Relaxed structures from a DFT study of interstitial H in HfSiO4 (I41/amd)

They can include metastable forms and reference structures, such as a clean host or a free molecule. Learned potentials proposed many of the starting structures, and made any amorphous part.

A periodic cell (HHf30O120Si30, charge -1), relaxed in r2SCAN:
181
Lattice="9.8719 3.2906 8.956 3.2906 -9.8719 -8.956 -3.2906 9.8719 -8.956" pbc="T T T"
O -0.025 1.221 -15.995
Si 0.002 0.005 -14.922
O 1.215 -3.297 -14.481
O 1.197 0.019 -13.827
Hf 3.289 -0.008 -13.438
Si 0.001 3.296 -13.427
O 3.291 -2.085 -12.957
O 3.283 2.071 -13.028
O -0.009 2.087 -12.353
O 0.006 4.51 -12.345
Si 3.289 -3.307 -11.913
Hf 0.003 0.025 -11.934
Si 3.289 3.285 -11.947
O 2.071 0.008 -11.509
O 4.513 0.006 -11.51
O -2.093 6.565 -11.544
O 2.078 3.295 -10.863
O 4.506 3.273 -10.871
O 2.072 -3.312 -10.841
O 4.507 -3.313 -10.842
Si 3.285 -6.58 -10.448
Si 3.292 0 -10.447
Hf 6.583 3.289 -10.448
Hf 0.001 3.38 -10.422
O 6.588 -1.217 -10.026
O -0.006 1.249 -10.026
O 6.586 1.215 -10.029
O 0 5.456 -9.992
O 3.269 -7.793 -9.375
O 3.29 -5.37 -9.368
O 3.292 -1.218 -9.373
O 3.293 1.214 -9.368
O 3.315 5.36 -9.379
Si -0.004 0.027 -8.962
Si 6.589 -0.001 -8.955
Hf 3.292 3.295 -8.957
Hf 3.29 -3.294 -8.945
Si 0 6.775 -8.897
O 1.21 -3.285 -8.532
O 5.367 -3.296 -8.529
O 1.217 3.312 -8.529
O 5.37 3.289 -8.542
O 7.8 3.286 -8.539
H -0.001 8.227 -8.209
O 5.363 -6.602 -7.889
O 1.213 0.005 -7.889
O 5.37 -0.006 -7.886
O 7.801 0.005 -7.877
O -1.241 6.458 -7.845
O 1.24 6.459 -7.845
Hf 3.288 -6.585 -7.461
Si 6.584 -3.318 -7.455
Hf 3.29 0.004 -7.473
Si 0.001 3.301 -7.456
Si 6.585 3.289 -7.465
Hf 3.27 6.574 -7.457
O 3.287 -4.505 -7.05
O 3.29 2.079 -7.05
O 3.288 -2.073 -7.045
O 9.909 2.08 -7.044
O 3.311 4.503 -7.043
O 6.586 -4.54 -6.392
O 6.589 -2.093 -6.389
O 0 2.069 -6.397
O 6.58 2.074 -6.391
O 6.58 4.505 -6.389
O 0 4.479 -6.344
O -0.001 8.651 -6.214
Hf 6.579 -6.67 -5.996
Si 3.288 -3.291 -5.971
Hf 6.588 -0.009 -5.979
Si 3.295 3.29 -5.97
Hf 6.578 6.583 -5.97
Hf 0 6.556 -5.938
O 4.503 -6.586 -5.555
O 2.073 0.023 -5.576
O 4.509 0.021 -5.577
O 8.66 0.008 -5.548
O 2.076 6.573 -5.527
O 4.506 6.586 -5.547
O 8.656 6.599 -5.547
O 2.067 -3.296 -4.908
O 4.509 -3.298 -4.909
O 8.656 -3.299 -4.888
O 2.08 3.291 -4.894
O 4.509 3.291 -4.895
O 8.65 3.283 -4.9
O 2.093 9.888 -4.874
Hf 6.577 -3.315 -4.484
Si 3.291 0.016 -4.505
Si 9.866 0.007 -4.463
Hf -0.002 3.283 -4.477
Hf 6.585 3.288 -4.48
Si 3.297 6.584 -4.466
O 6.589 -5.378 -4.065
O 6.585 -1.22 -4.075
O -0.01 1.212 -4.07
O 6.589 1.212 -4.07
O 6.588 5.367 -4.059
O 6.573 7.793 -4.061
O -0.001 5.355 -4.039
O 3.289 -1.205 -3.461
O 9.864 -5.367 -3.403
O 9.863 -1.212 -3.392
O 3.291 1.227 -3.423
O 9.867 1.221 -3.387
O 3.3 5.369 -3.392
O 3.295 7.796 -3.389
Hf 3.291 -3.283 -2.98
Hf 9.867 -3.288 -2.982
Si 6.586 -0.007 -2.999
Hf 3.291 3.298 -2.985
Si 6.585 6.582 -2.982
Hf 3.289 9.874 -2.985
O 5.383 -3.31 -2.591
O 7.802 -3.283 -2.562
O 11.943 -3.291 -2.567
O 1.21 3.29 -2.568
O 5.37 3.295 -2.571
O 7.796 3.299 -2.573
O 5.36 9.884 -2.563
O 1.213 0.008 -1.935
O 5.365 0.006 -1.937
O 7.792 -0.008 -1.914
O 5.369 6.575 -1.908
O 7.797 6.599 -1.902
Si 6.578 -3.295 -1.495
Hf 3.29 0.025 -1.524
Hf 9.864 0.009 -1.483
Si 6.585 3.298 -1.495
Hf 3.293 6.581 -1.481
Si 6.582 9.869 -1.493
O 3.291 -2.069 -1.248
O 9.872 -4.505 -1.073
O 9.872 -2.074 -1.071
O 3.29 2.102 -1.118
O 9.864 2.093 -1.073
O 3.289 4.512 -1.065
O 6.544 -2.08 -0.418
O 6.6 2.084 -0.423
O 6.581 4.511 -0.418
O 6.555 8.653 -0.419
O 6.616 11.084 -0.416
Si 9.867 -3.289 0.003
Hf 0.019 0.007 -0.005
Hf 6.559 0.007 -0.01
Si 3.289 3.28 -0.006
Hf 6.581 6.587 0.004
O 8.651 -0.004 0.415
O 2.049 0.122 0.383
O 4.53 0.122 0.383
O 4.505 6.569 0.418
O 8.655 6.602 0.429
O 8.653 -3.286 1.077
O 11.082 -3.289 1.081
O 4.506 3.27 1.065
O 8.657 3.303 1.076
Si 3.29 -0.194 1.435
Si 9.863 0.001 1.493
Hf 6.58 3.285 1.49
Hf 6.603 9.865 1.504
O 6.546 -1.212 1.91
O 6.607 1.219 1.913
O 6.581 5.361 1.912
O 6.561 7.788 1.917
O 3.289 1.125 2.53
O 9.866 -1.215 2.567
O 9.865 1.217 2.564
Si 6.58 0.003 2.987
Hf 9.868 3.291 2.975
Si 6.576 6.574 2.989
O 5.364 3.273 3.396
O 7.793 3.297 3.402
O 7.801 -0.012 4.057
O 7.792 6.577 4.065
Hf 9.872 -0.002 4.479
Si 6.576 3.29 4.476
O 9.867 2.076 4.884
O 6.588 2.078 5.555
Si 9.864 3.288 5.96
O 8.655 3.286 7.041
